Relaxed structures from a DFT study of O on C's site at the 90° Shockley partial in C (Fd-3m)

They can include metastable forms and reference structures, such as a clean host or a free molecule. Learned potentials proposed many of the starting structures, and made any amorphous part.

The defect in the perfect supercell (C575O, charge -1, net moment 1 μB), relaxed in r2SCAN:
576
Lattice="13.0796 -12.3316 0 13.0796 12.3316 0 0 0 10.0687" pbc="T T T"
C 13.08 -12.329 0.005
C 13.081 -10.786 0.002
C 14.533 -10.276 0.001
C 10.175 -8.729 0.002
C 11.628 -8.216 0.001
C 7.266 -6.676 0.002
C 11.628 -6.677 -0.001
C 8.72 -6.163 0.001
C 8.72 -4.623 0
C 5.812 -4.11 0.002
C 10.174 -4.11 -0.001
C 5.812 -2.57 0.001
C 10.175 -2.57 -0.001
C 23.249 -2.563 0.008
C 2.904 -2.056 0.003
C 7.266 -2.057 0
C 2.905 -0.515 0.002
C 7.266 -0.517 -0.001
C 11.629 -0.516 -0.001
C 20.338 -0.48 0.027
C 24.708 -0.506 0.006
C 4.359 -0.002 0
C 8.72 -0.003 -0.001
C 13.082 -0.001 -0.001
C 17.443 0.002 -0.001
C 21.804 0.018 0.01
C 4.359 1.538 -0.001
C 13.081 1.54 0
C 17.441 1.545 0.001
C 21.802 1.553 0.007
C 10.174 2.051 -0.001
C 14.534 2.055 0.001
C 18.892 2.064 0.004
C 23.256 2.065 0.004
C 10.174 3.591 0.002
C 14.532 3.597 0.002
C 18.891 3.603 0.003
C 11.626 4.108 0.002
C 15.985 4.112 0.002
C 20.346 4.116 0.002
C 11.625 5.65 0.005
C 15.984 5.654 0.003
C 8.735 6.166 0.024
C 13.077 6.166 0.005
C 17.438 6.168 0.002
C 13.076 7.708 0.008
C 17.438 7.708 0.003
C 10.18 8.219 0.036
C 14.529 8.221 0.004
C 14.53 9.763 0.004
C 11.621 10.28 0.009
C 8.855 7.632 0.228
C 15.269 -4.625 1.249
C 19.643 -4.625 1.239
C 16.729 -4.111 1.245
C 18.179 -2.056 1.248
C 6.546 6.164 1.248
C 12.354 -10.273 1.261
C 12.354 -8.732 1.259
C 16.714 -8.736 1.255
C 9.447 -8.216 1.261
C 13.808 -8.22 1.257
C 9.447 -6.676 1.26
C 13.809 -6.678 1.256
C 18.171 -6.681 1.251
C 6.539 -6.163 1.26
C 10.901 -6.163 1.258
C 15.263 -6.166 1.253
C 6.539 -4.623 1.26
C 10.902 -4.623 1.257
C 7.993 -4.11 1.259
C 12.356 -4.11 1.256
C 21.099 -4.112 1.276
C 3.631 -2.569 1.261
C 7.993 -2.57 1.258
C 12.356 -2.57 1.256
C 16.724 -2.568 1.251
C 21.078 -2.562 1.258
C 5.085 -2.056 1.26
C 9.447 -2.057 1.258
C 13.81 -2.056 1.255
C 22.527 -2.05 1.265
C 0.727 -0.512 1.263
C 5.086 -0.516 1.259
C 9.448 -0.517 1.258
C 13.809 -0.515 1.257
C 18.171 -0.508 1.258
C 22.528 -0.505 1.266
C 2.179 0 1.261
C 6.54 -0.003 1.258
C 10.902 -0.003 1.258
C 15.262 0 1.257
C 19.617 0.027 1.27
C 23.98 0.005 1.264
C 2.18 1.541 1.259
C 6.54 1.537 1.257
C 10.901 1.537 1.259
C 15.261 1.542 1.259
C 23.981 1.547 1.262
C 19.616 1.558 1.269
C 3.633 2.054 1.257
C 7.993 2.05 1.257
C 12.354 2.053 1.259
C 16.713 2.058 1.26
C 21.073 2.066 1.264
C 7.995 3.59 1.257
C 12.354 3.594 1.261
C 16.712 3.599 1.261
C 21.073 3.604 1.262
C 5.088 4.108 1.254
C 9.453 4.094 1.268
C 13.806 4.11 1.261
C 18.165 4.116 1.261
C 9.454 5.624 1.271
C 13.805 5.652 1.263
C 18.164 5.655 1.261
C 10.907 6.162 1.268
C 15.258 6.167 1.262
C 10.93 7.713 1.282
C 15.258 7.708 1.263
C 12.368 8.222 1.278
C 16.711 8.222 1.262
C 12.355 9.766 1.267
C 13.806 10.278 1.265
C 13.08 -10.788 2.519
C 14.533 -10.276 2.517
C 10.174 -8.731 2.519
C 14.534 -8.735 2.515
C 11.627 -8.218 2.518
C 15.987 -8.222 2.513
C 7.266 -6.676 2.519
C 11.628 -6.678 2.516
C 15.989 -6.68 2.511
C 8.72 -6.163 2.518
C 13.081 -6.165 2.514
C 17.443 -6.167 2.508
C 8.72 -4.623 2.517
C 13.083 -4.624 2.513
C 17.448 -4.624 2.505
C 5.812 -4.109 2.519
C 10.174 -4.11 2.516
C 14.538 -4.111 2.51
C 18.903 -4.111 2.499
C 5.812 -2.57 2.518
C 10.175 -2.57 2.516
C 14.538 -2.569 2.513
C 18.9 -2.567 2.51
C 23.254 -2.564 2.526
C 2.905 -2.055 2.521
C 7.266 -2.057 2.517
C 11.629 -2.057 2.515
C 15.992 -2.056 2.511
C 20.352 -2.05 2.516
C 2.906 -0.514 2.519
C 7.267 -0.517 2.517
C 11.629 -0.517 2.516
C 15.989 -0.513 2.515
C 20.346 -0.505 2.521
C 24.706 -0.51 2.523
C 0 0.002 2.521
C 4.359 -0.002 2.518
C 8.721 -0.004 2.516
C 13.082 -0.002 2.516
C 17.442 0.002 2.516
C 21.8 0.006 2.522
C 4.36 1.539 2.516
C 8.721 1.536 2.516
C 13.081 1.54 2.517
C 17.44 1.546 2.519
C 21.799 1.548 2.522
C 10.176 2.046 2.519
C 5.813 2.052 2.515
C 14.534 2.055 2.518
C 18.891 2.068 2.522
C 23.253 2.06 2.521
C 5.814 3.593 2.513
C 10.177 3.583 2.521
C 14.533 3.597 2.519
C 18.89 3.605 2.522
C 7.268 4.106 2.513
C 11.629 4.106 2.521
C 15.985 4.112 2.52
C 20.345 4.117 2.52
C 7.269 5.648 2.511
C 11.629 5.649 2.523
C 15.985 5.654 2.521
C 8.722 6.16 2.522
C 13.082 6.165 2.524
C 17.438 6.169 2.52
C 8.72 7.712 2.546
C 13.088 7.708 2.53
C 17.438 7.709 2.52
C 10.18 8.224 2.533
C 14.536 8.221 2.527
C 14.533 9.763 2.523
C 11.626 10.279 2.525
C 12.353 -10.275 3.777
C 12.353 -8.733 3.776
C 16.713 -8.737 3.772
C 9.447 -8.217 3.777
C 13.806 -8.221 3.774
C 9.447 -6.677 3.776
C 13.807 -6.679 3.772
C 18.166 -6.683 3.767
C 6.539 -6.162 3.778
C 10.9 -6.164 3.775
C 15.26 -6.166 3.769
C 6.539 -4.623 3.777
C 10.901 -4.624 3.774
C 15.262 -4.625 3.768
C 19.62 -4.626 3.764
C 7.993 -4.11 3.776
C 12.355 -4.111 3.772
C 16.715 -4.111 3.764
C 21.074 -4.112 3.784
C 3.632 -2.569 3.779
C 7.994 -2.57 3.776
C 12.356 -2.57 3.773
C 16.717 -2.569 3.77
C 21.072 -2.565 3.782
C 5.085 -2.056 3.777
C 9.448 -2.057 3.775
C 13.81 -2.056 3.772
C 18.17 -2.054 3.771
C 22.525 -2.052 3.784
C 0.726 -0.513 3.78
C 5.086 -0.516 3.776
C 9.448 -0.518 3.775
C 13.809 -0.515 3.774
C 18.168 -0.512 3.774
C 22.525 -0.51 3.782
C 2.179 -0.001 3.778
C 6.54 -0.003 3.775
C 10.902 -0.005 3.775
C 15.261 0 3.774
C 19.621 0.005 3.778
C 23.979 0.003 3.781
C 2.179 1.541 3.776
C 6.54 1.537 3.773
C 10.902 1.533 3.776
C 15.26 1.542 3.776
C 19.618 1.549 3.779
C 23.979 1.544 3.779
C 7.994 2.049 3.773
C 3.633 2.053 3.774
C 12.355 2.052 3.777
C 16.713 2.058 3.777
C 21.073 2.061 3.779
C 7.994 3.589 3.772
C 12.354 3.593 3.778
C 16.712 3.6 3.778
C 21.072 3.602 3.778
C 5.086 4.107 3.77
C 9.448 4.101 3.776
C 13.807 4.11 3.779
C 18.164 4.118 3.778
C 9.446 5.644 3.776
C 13.806 5.652 3.781
C 18.164 5.657 3.779
C 6.54 6.162 3.766
C 10.899 6.163 3.781
C 15.259 6.167 3.781
C 10.9 7.708 3.788
C 15.259 7.708 3.783
C 12.353 8.221 3.787
C 16.712 8.222 3.781
C 12.351 9.764 3.784
C 13.804 10.277 3.782
C 13.079 -10.79 5.036
C 14.532 -10.277 5.034
C 10.173 -8.732 5.036
C 14.532 -8.736 5.032
C 11.626 -8.219 5.034
C 15.985 -8.224 5.03
C 7.266 -6.676 5.036
C 11.627 -6.678 5.033
C 15.985 -6.682 5.027
C 8.72 -6.163 5.035
C 13.08 -6.165 5.031
C 17.436 -6.17 5.024
C 8.72 -4.623 5.034
C 13.08 -4.624 5.03
C 17.435 -4.626 5.021
C 5.812 -4.11 5.037
C 10.174 -4.11 5.033
C 14.532 -4.111 5.027
C 18.886 -4.114 5.016
C 5.812 -2.57 5.036
C 10.175 -2.57 5.033
C 14.536 -2.569 5.03
C 18.894 -2.568 5.031
C 23.247 -2.567 5.045
C 2.904 -2.056 5.038
C 7.266 -2.057 5.034
C 11.629 -2.057 5.033
C 15.989 -2.055 5.03
C 20.347 -2.053 5.042
C 2.905 -0.515 5.036
C 7.266 -0.518 5.033
C 11.629 -0.517 5.034
C 15.988 -0.513 5.032
C 20.345 -0.507 5.038
C 24.704 -0.512 5.04
C -0.002 0 5.038
C 4.358 -0.003 5.034
C 8.721 -0.005 5.033
C 13.082 -0.002 5.034
C 17.441 0.002 5.033
C 21.799 0.004 5.04
C 4.359 1.538 5.033
C 8.721 1.534 5.032
C 13.081 1.539 5.035
C 17.439 1.545 5.034
C 21.799 1.546 5.038
C 5.812 2.05 5.031
C 10.175 2.046 5.032
C 14.534 2.055 5.035
C 18.891 2.066 5.034
C 23.252 2.059 5.037
C 5.812 3.59 5.029
C 10.175 3.584 5.032
C 14.533 3.597 5.037
C 18.891 3.604 5.035
C 7.266 4.101 5.027
C 11.626 4.106 5.036
C 15.985 4.112 5.037
C 20.345 4.116 5.036
C 7.263 5.642 5.024
C 11.624 5.65 5.039
C 15.985 5.654 5.038
C 8.718 6.154 5.028
C 13.076 6.165 5.04
C 17.438 6.169 5.038
C 8.713 7.703 5.026
C 13.072 7.707 5.046
C 17.438 7.709 5.038
C 10.166 8.22 5.044
C 14.528 8.221 5.043
C 14.529 9.762 5.041
C 11.622 10.277 5.043
C 12.352 -10.275 6.294
C 12.353 -8.733 6.293
C 16.71 -8.74 6.288
C 9.447 -8.216 6.294
C 13.805 -8.221 6.291
C 9.447 -6.677 6.293
C 13.806 -6.68 6.289
C 18.16 -6.689 6.281
C 6.539 -6.163 6.295
C 10.901 -6.164 6.292
C 15.257 -6.168 6.286
C 6.539 -4.623 6.295
C 10.901 -4.624 6.292
C 15.256 -4.625 6.284
C 19.604 -4.634 6.264
C 7.993 -4.11 6.293
C 12.355 -4.11 6.29
C 16.704 -4.113 6.279
C 21.058 -4.124 6.261
C 3.63 -2.57 6.296
C 7.994 -2.57 6.293
C 12.356 -2.57 6.291
C 16.716 -2.568 6.288
C 21.07 -2.57 6.306
C 5.085 -2.057 6.294
C 9.448 -2.057 6.292
C 13.809 -2.056 6.29
C 18.172 -2.055 6.293
C 22.519 -2.056 6.304
C 0.724 -0.514 6.297
C 5.085 -0.517 6.293
C 9.448 -0.517 6.292
C 13.809 -0.515 6.292
C 18.168 -0.509 6.291
C 22.523 -0.509 6.299
C 2.177 -0.002 6.295
C 6.539 -0.005 6.292
C 10.902 -0.003 6.292
C 15.262 0 6.292
C 19.616 0.022 6.289
C 23.977 0.002 6.298
C 2.178 1.539 6.293
C 6.539 1.534 6.29
C 10.901 1.537 6.293
C 15.261 1.542 6.293
C 23.979 1.545 6.296
C 19.616 1.555 6.289
C 7.993 2.046 6.289
C 3.631 2.051 6.291
C 12.354 2.053 6.294
C 16.713 2.058 6.294
C 21.072 2.064 6.294
C 7.992 3.582 6.286
C 12.352 3.595 6.295
C 16.712 3.599 6.295
C 21.073 3.603 6.294
C 5.083 4.102 6.286
C 9.448 4.092 6.285
C 13.805 4.11 6.296
C 18.165 4.115 6.295
C 9.447 5.622 6.28
C 13.803 5.652 6.298
C 18.165 5.655 6.295
C 6.532 6.15 6.276
C 10.892 6.159 6.298
C 15.257 6.167 6.297
C 10.873 7.705 6.311
C 15.255 7.708 6.299
C 12.337 8.221 6.308
C 16.71 8.222 6.297
C 12.343 9.763 6.304
C 13.8 10.275 6.3
C 14.532 -8.736 7.549
C 15.983 -8.226 7.547
C 15.983 -6.685 7.544
C 13.081 -6.165 7.549
C 17.431 -6.176 7.539
C 13.082 -4.624 7.549
C 17.424 -4.629 7.53
C 14.535 -4.11 7.547
C 18.865 -4.124 7.515
C 14.537 -2.569 7.548
C 15.991 -2.055 7.548
C 15.989 -0.513 7.55
C 20.337 -0.489 7.538
C 4.357 1.535 7.55
C 5.81 2.046 7.548
C 5.808 3.582 7.545
C 7.261 4.09 7.541
C 7.256 5.617 7.532
C 8.716 6.118 7.52
C 8.658 7.625 7.474
C 13.079 -10.788 7.553
C 14.531 -10.278 7.551
C 10.174 -8.729 7.552
C 11.628 -8.217 7.552
C 7.266 -6.676 7.553
C 11.628 -6.677 7.551
C 8.72 -6.163 7.552
C 8.72 -4.623 7.552
C 5.812 -4.11 7.553
C 10.174 -4.11 7.551
C 5.812 -2.57 7.553
C 10.175 -2.57 7.551
C 18.903 -2.571 7.552
C 23.227 -2.566 7.573
C 2.903 -2.056 7.555
C 7.266 -2.057 7.552
C 11.629 -2.057 7.55
C 20.36 -2.027 7.576
C 2.904 -0.516 7.553
C 7.266 -0.517 7.551
C 11.628 -0.516 7.551
C 24.702 -0.509 7.558
C 4.357 -0.004 7.551
C 8.72 -0.004 7.551
C 13.082 -0.001 7.551
C 17.442 0.002 7.551
C 21.802 0.014 7.555
C 26.156 0 7.555
C 8.72 1.536 7.55
C 13.081 1.54 7.552
C 17.44 1.545 7.552
C 21.801 1.55 7.553
C 10.174 2.05 7.552
C 14.534 2.055 7.552
C 18.892 2.063 7.553
C 23.255 2.064 7.554
C 10.172 3.59 7.552
C 14.532 3.597 7.554
C 18.892 3.602 7.553
C 11.624 4.108 7.554
C 15.985 4.112 7.554
C 20.346 4.115 7.553
C 11.621 5.651 7.557
C 15.984 5.654 7.555
C 13.074 6.166 7.557
C 17.438 6.168 7.554
C 13.069 7.708 7.561
C 17.437 7.708 7.554
C 10.119 8.219 7.585
C 14.526 8.221 7.558
C 14.528 9.762 7.557
C 11.612 10.275 7.562
O 20.921 -4.386 8.559
C 19.575 -4.707 8.714
C 12.357 -10.266 8.812
C 12.357 -8.729 8.81
C 16.708 -8.745 8.806
C 9.447 -8.216 8.812
C 13.808 -8.218 8.809
C 9.447 -6.677 8.811
C 13.809 -6.678 8.807
C 18.152 -6.709 8.799
C 6.539 -6.163 8.812
C 10.901 -6.164 8.81
C 15.261 -6.166 8.805
C 6.539 -4.623 8.812
C 10.902 -4.623 8.809
C 15.264 -4.625 8.805
C 7.993 -4.11 8.811
C 12.355 -4.11 8.808
C 16.719 -4.112 8.799
C 3.631 -2.569 8.813
C 7.993 -2.57 8.81
C 12.356 -2.57 8.808
C 16.721 -2.569 8.805
C 21.085 -2.297 8.832
C 5.085 -2.056 8.811
C 9.447 -2.057 8.809
C 13.81 -2.056 8.808
C 18.177 -2.056 8.806
C 22.512 -2.017 8.826
C 0.723 -0.514 8.814
C 5.085 -0.516 8.81
C 9.447 -0.517 8.809
C 13.809 -0.515 8.809
C 18.17 -0.51 8.809
C 22.552 -0.48 8.819
C 2.177 -0.002 8.812
C 6.539 -0.003 8.809
C 10.901 -0.003 8.809
C 15.262 0 8.809
C 19.619 0.014 8.814
C 23.99 0.026 8.816
C 2.178 1.538 8.81
C 6.539 1.536 8.808
C 10.901 1.537 8.81
C 15.261 1.542 8.81
C 19.618 1.55 8.813
C 23.989 1.557 8.814
C 3.629 2.049 8.809
C 7.993 2.05 8.809
C 12.354 2.053 8.811
C 16.713 2.058 8.811
C 21.073 2.062 8.813
C 7.992 3.59 8.807
C 12.352 3.595 8.812
C 16.712 3.599 8.812
C 21.073 3.602 8.812
C 5.077 4.092 8.804
C 9.445 4.108 8.811
C 13.805 4.111 8.812
C 18.165 4.115 8.812
C 9.442 5.652 8.81
C 13.803 5.652 8.814
C 18.165 5.655 8.812
C 6.511 6.118 8.787
C 10.892 6.165 8.815
C 15.257 6.167 8.813
C 10.875 7.707 8.828
C 15.256 7.708 8.814
C 12.338 8.222 8.819
C 16.71 8.222 8.813
C 12.344 9.764 8.818
C 13.8 10.276 8.815
C 17.463 -4.627 10.047
C 18.943 -4.113 10.033
C 14.534 -8.734 10.067
C 15.987 -8.223 10.065
C 15.989 -6.681 10.063
C 13.082 -6.164 10.066
C 17.444 -6.172 10.059
C 13.083 -4.624 10.066
C 14.538 -4.111 10.063
C 14.538 -2.569 10.065
C 18.921 -2.566 10.054
C 11.629 -2.057 10.067
C 15.993 -2.056 10.064
C 20.365 -2.016 10.064
C 15.99 -0.513 10.067
C 8.72 1.537 10.067
C 5.813 2.051 10.067
C 5.813 3.591 10.065
C 7.269 4.108 10.065
C 7.269 5.652 10.061
